Relaxed crystal structures

CdZnTe2 (Pna21), relaxed in r2SCAN:
{"group": "Pna2_1", "cell": {"a": 7.719, "b": 8.958, "c": 7.346}, "sites": [["Zn", "4a", 0.0791, 0.1258, 0], ["Cd", "4a", 0.0865, 0.624, 0.0009], ["Te", "4a", 0.0714, 0.1142, 0.3614], ["Te", "4a", 0.0944, 0.6359, 0.387]]}
